Relaxed point defects in Tl6Cd2Cl7Br3 (Cm)

Each is one defect in a periodic cell, named by the atoms that it adds and removes. Nearby atoms may have rearranged, and its site needn't be the most stable one. Unless it was free, the lattice is the bulk crystal's, which may come from another functional.

S in place of one Cl atom (Br9Cd6Cl20STl18, charge -1), relaxed in r2SCAN+rVV10:
54
Lattice="4.4354 0 -11.1445 0 12.1333 0 11.5372 6.0666 -0.0015" pbc="T T T"
Cd 11.414 6.064 -10.563
Cd 11.611 10.116 -10.564
Cd 11.612 14.146 -10.564
Cl 13.949 6.075 -10.46
Cl 14.171 10.161 -10.488
Cl 14.171 14.132 -10.492
S 8.901 6.064 -10.238
Cl 8.837 10.147 -10.214
Cl 8.837 14.12 -10.213
Tl 5.88 6.058 -9.34
Tl 5.688 2.015 -9.176
Tl 5.688 10.106 -9.193
Cl 11.409 12.133 -8.803
Cl 11.429 16.05 -8.756
Cl 11.425 8.221 -8.75
Cl 7.284 3.997 -7.494
Cl 7.279 8.134 -7.496
Cl 7.235 12.135 -7.467
Tl 13.32 6.065 -7.362
Tl 13.506 10.158 -7.38
Tl 13.508 14.101 -7.378
Tl 9.499 6.076 -6.973
Tl 9.561 10.128 -6.747
Tl 9.569 14.146 -6.749
Br 4.085 1.981 -6.368
Br 4.252 6.068 -6.443
Br 4.087 10.173 -6.386
Br 11.659 8.079 -4.974
Br 11.711 12.129 -5.02
Br 11.663 16.176 -4.982
Tl 6.196 3.994 -4.562
Tl 6.183 8.123 -4.569
Tl 6.192 12.128 -4.513
Tl 2.341 4.031 -3.994
Tl 2.344 8.113 -3.994
Tl 2.291 12.141 -3.953
Br 8.477 6.072 -3.864
Br 8.559 10.155 -3.744
Br 8.57 14.112 -3.742
Cl 4.385 6.061 -2.671
Cl 4.294 2.066 -2.471
Cl 4.298 10.067 -2.473
Tl 10.191 8.082 -1.937
Tl 10.186 16.212 -1.938
Tl 10.434 12.143 -1.845
Cl 6.921 3.973 -1.124
Cl 6.921 8.155 -1.121
Cl 6.811 12.131 -1.084
Cl 1.524 4.008 -0.987
Cl 1.53 8.104 -0.992
Cl 1.535 12.127 -0.846
Cd 4.082 12.133 -0.775
Cd 4.104 4.147 -0.701
Cd 4.111 7.982 -0.702

S in place of one Cl atom (Br9Cd6Cl20STl18, charge +1), loosely relaxed in r2SCAN+rVV10:
54
Lattice="4.4354 0 -11.1445 0 12.1333 0 11.5372 6.0666 -0.0015" pbc="T T T"
Cd 11.762 6.078 -10.825
Cl 14.269 6.063 -10.484
Cd 11.711 10.082 -10.535
Cd 11.673 14.169 -10.526
Cl 14.24 10.146 -10.289
Cl 14.192 14.157 -10.343
Cl 8.876 10.278 -10.092
Cl 8.873 13.984 -10.099
Tl 5.554 1.95 -9.128
Tl 5.264 6.036 -9.079
Tl 5.541 10.182 -9.079
Cl 11.255 4.182 -8.946
Cl 11.274 7.975 -8.941
Cl 11.43 12.125 -8.8
Cl 7.239 4.082 -7.677
Cl 7.239 8.038 -7.725
Tl 13.388 6.072 -7.434
Cl 7.264 12.128 -7.391
Tl 13.342 10.052 -7.296
Tl 13.354 14.211 -7.337
Tl 9.537 10.078 -6.813
Tl 9.534 14.184 -6.789
Tl 9.513 6.073 -6.749
Br 4.088 2.059 -6.297
Br 4.084 10.092 -6.274
Br 4.003 6.085 -6.093
Br 11.715 16.183 -5.055
Br 11.727 8.057 -5.011
Br 11.641 12.119 -5.016
Tl 6.359 8.153 -4.666
Tl 6.338 3.975 -4.646
Tl 6.222 12.132 -4.545
Tl 2.371 12.115 -3.996
Tl 2.237 4.068 -3.9
Tl 2.216 8.06 -3.935
Br 8.586 10.156 -3.861
Br 8.596 6.07 -3.755
Br 8.588 14.119 -3.815
Cl 4.36 2.109 -2.466
Cl 4.385 9.968 -2.452
Cl 4.752 6.125 -2.436
Tl 10.323 8.127 -1.902
Tl 10.247 12.113 -1.935
Tl 10.296 16.181 -1.9
Cl 7.059 3.891 -1.165
Cl 7.237 8.242 -1.178
Cl 6.875 12.12 -1.063
Cl 1.694 12.066 -0.877
Cl 1.412 4.064 -0.801
Cl 1.259 8.026 -0.845
Cd 4.212 12.123 -0.848
Cd 3.83 3.695 -0.516
Cd 3.615 8.518 -0.491
S 4.631 6.145 -0.375
